Relaxed structures: Pm-3m CoGa(110) on Im-3m V(110)

6 cells of CoGa(110) on 11 of V(110), with [1-11] along [1-13]; the film is strained by +0.6% and +0.6% in the plane and −0.3% along its normal. The learned potential PET-MAD placed the film on the substrate, for up to three pairs of terminations. DFT then relaxed up to 6 Å on each side of the interface, with the rest of the substrate held and the rest of the film rigid, and the same atoms of each slab alone.

The interface (36 Co, 36 Ga and 66 V atoms), relaxed in r2SCAN+rVV10:
138
Lattice="0.8599 4.8645 0 -13.7589 2.4322 0 0 0 35.84" pbc="T T F"
V -4.297 1.204 6.598
V -1.717 1.204 6.598
V -12.896 3.636 6.598
V -10.317 3.636 6.598
V -7.737 3.636 6.598
V -5.157 3.636 6.598
V -2.577 3.636 6.598
V 0.003 3.636 6.598
V -11.177 6.069 6.598
V -8.597 6.069 6.598
V -6.017 6.069 6.598
V -11.178 2.423 8.563
V -8.599 2.423 8.563
V -6.019 2.423 8.563
V -3.439 2.423 8.563
V -0.859 2.423 8.563
V -12.038 4.855 8.563
V -9.459 4.855 8.563
V -6.879 4.855 8.563
V -4.299 4.855 8.563
V -1.719 4.855 8.563
V -12.898 7.288 8.563
V -4.3 1.214 10.697
V -1.721 1.214 10.697
V -12.9 3.647 10.697
V -10.32 3.647 10.697
V -7.74 3.647 10.697
V -5.16 3.647 10.697
V -2.58 3.647 10.697
V -0.001 3.647 10.697
V -11.18 6.079 10.697
V -8.6 6.079 10.697
V -6.02 6.079 10.697
V -11.186 2.42 12.775
V -8.587 2.448 12.774
V -3.433 2.44 12.812
V -0.858 2.405 12.798
V -6.009 2.481 12.768
V -12.037 4.827 12.76
V -9.456 4.866 12.784
V -6.876 4.906 12.761
V -4.296 4.895 12.798
V -1.721 4.86 12.812
V -12.904 7.253 12.768
V -6.853 1.346 14.823
V -12.912 3.529 14.823
V -1.728 1.134 14.896
V -4.278 1.308 14.896
V -0.012 3.522 14.865
V -10.322 3.631 14.872
V -7.742 3.713 14.856
V -2.573 3.653 14.902
V -5.135 3.784 14.866
V -11.164 6.025 14.856
V -8.584 6.107 14.873
V -0.76 2.127 16.939
V -11.18 2.391 16.944
V -8.584 2.485 16.943
V -5.958 2.749 16.854
V -4.381 5.182 16.94
V -12.945 6.994 16.854
V -3.357 2.604 17.019
V -12.006 4.714 17.014
V -1.785 4.706 17.02
V -9.451 4.87 16.976
V -6.895 5.029 17.014
Co -1.841 0.406 19.048
Co -4.154 2.038 19.048
Ga -6.556 1.652 19.055
Ga -13.198 3.225 19.054
Co -10.756 3.506 19.072
Ga -8.354 3.823 19.13
Co -5.919 4.088 19.089
Co -12.976 5.654 19.088
Ga -10.54 5.917 19.132
Co -8.138 6.233 19.072
Ga -1.624 2.796 19.181
Ga -3.512 4.514 19.181
Ga -2.997 1.223 21.1
Ga -9.877 2.439 21.11
Co -7.432 2.778 21.133
Ga -4.999 3.167 21.126
Ga -0.135 4.143 21.126
Ga -11.878 4.522 21.086
Ga -7.015 5.22 21.086
Co -11.461 6.964 21.133
Co -0.538 1.7 21.169
Co -2.567 3.655 21.218
Co -9.447 4.871 21.161
Co -4.595 5.61 21.169
Ga -6.441 1.803 23.135
Co -4 2.221 23.143
Ga -13.311 3.075 23.135
Co -10.881 3.466 23.124
Ga -8.445 3.842 23.124
Co -6.021 4.233 23.13
Co -1.134 5.089 23.143
Co -12.871 5.51 23.13
Ga -10.447 5.9 23.124
Co -8.012 6.277 23.124
Ga -1.551 2.647 23.151
Ga -3.582 4.663 23.151
Ga -2.997 1.223 25.14
Co -0.56 1.628 25.118
Ga -9.877 2.439 25.14
Co -7.439 2.844 25.118
Ga -5.004 3.25 25.14
Co -2.566 3.655 25.118
Ga -0.131 4.061 25.14
Ga -11.883 4.466 25.14
Co -9.446 4.871 25.118
Ga -7.01 5.277 25.14
Co -4.573 5.682 25.118
Co -11.452 6.898 25.118
Ga -6.438 1.831 27.125
Co -4.002 2.235 27.09
Ga -1.565 2.642 27.125
Ga -13.317 3.047 27.125
Co -10.881 3.451 27.09
Ga -8.444 3.858 27.125
Co -6.008 4.262 27.09
Ga -3.572 4.668 27.125
Co -1.135 5.072 27.09
Co -12.888 5.478 27.09
Ga -10.451 5.885 27.125
Co -8.015 6.289 27.09
Co -0.559 1.63 29.006
Co -7.439 2.847 29.006
Co -2.566 3.657 29.006
Co -9.445 4.873 29.006
Co -4.572 5.684 29.006
Co -11.452 6.9 29.006
Ga -2.994 1.225 29.283
Ga -9.874 2.441 29.283
Ga -5.001 3.252 29.283
Ga -0.128 4.063 29.283
Ga -11.88 4.468 29.283
Ga -7.008 5.279 29.283

The strained slab of Pm-3m CoGa(110) alone (36 Co and 36 Ga atoms), relaxed in r2SCAN+rVV10:
72
Lattice="0.8599 4.8645 0 -13.7589 2.4322 0 0 0 24" pbc="T T F"
Ga -6.43 1.835 6.854
Ga -1.555 2.644 6.851
Ga -13.31 3.046 6.856
Ga -8.438 3.86 6.855
Ga -3.564 4.671 6.855
Ga -10.443 5.889 6.854
Co -3.994 2.239 7.131
Co -10.874 3.456 7.133
Co -6.002 4.267 7.131
Co -1.129 5.078 7.131
Co -12.879 5.48 7.131
Co -8.006 6.292 7.132
Ga -2.995 1.223 9.014
Co -0.558 1.627 9.05
Ga -9.873 2.439 9.014
Ga -5.003 3.25 9.013
Ga -0.129 4.06 9.012
Ga -11.88 4.466 9.015
Ga -7.008 5.277 9.014
Co -7.439 2.844 9.051
Co -2.565 3.655 9.051
Co -9.444 4.871 9.052
Co -4.571 5.681 9.05
Co -11.449 6.897 9.051
Ga -6.434 1.831 10.999
Co -3.997 2.236 11.02
Ga -1.561 2.642 10.999
Ga -13.313 3.048 10.999
Co -10.876 3.453 11.021
Ga -8.44 3.859 11
Co -6.003 4.263 11.02
Ga -3.567 4.669 10.999
Co -1.13 5.074 11.02
Co -12.883 5.479 11.021
Ga -10.447 5.885 11
Co -8.01 6.291 11.021
Ga -2.995 1.223 13.005
Co -0.557 1.628 12.984
Ga -9.874 2.439 13.005
Co -7.437 2.844 12.984
Ga -5.001 3.25 13.005
Co -2.564 3.655 12.984
Ga -0.128 4.061 13.005
Ga -11.88 4.466 13.005
Co -9.443 4.871 12.984
Ga -7.008 5.277 13.005
Co -4.57 5.682 12.984
Co -11.45 6.898 12.984
Ga -6.435 1.831 14.99
Co -3.999 2.235 14.955
Ga -1.562 2.642 14.99
Ga -13.315 3.047 14.99
Co -10.879 3.451 14.955
Ga -8.442 3.858 14.99
Co -6.006 4.262 14.955
Ga -3.569 4.668 14.99
Co -1.133 5.072 14.955
Co -12.885 5.478 14.955
Ga -10.448 5.885 14.99
Co -8.012 6.288 14.955
Co -0.557 1.63 16.872
Co -7.436 2.847 16.872
Co -2.563 3.657 16.872
Co -9.443 4.873 16.872
Co -4.57 5.684 16.872
Co -11.449 6.9 16.872
Ga -2.992 1.225 17.149
Ga -9.871 2.441 17.149
Ga -4.998 3.252 17.149
Ga -0.125 4.063 17.149
Ga -11.878 4.468 17.149
Ga -7.005 5.279 17.149
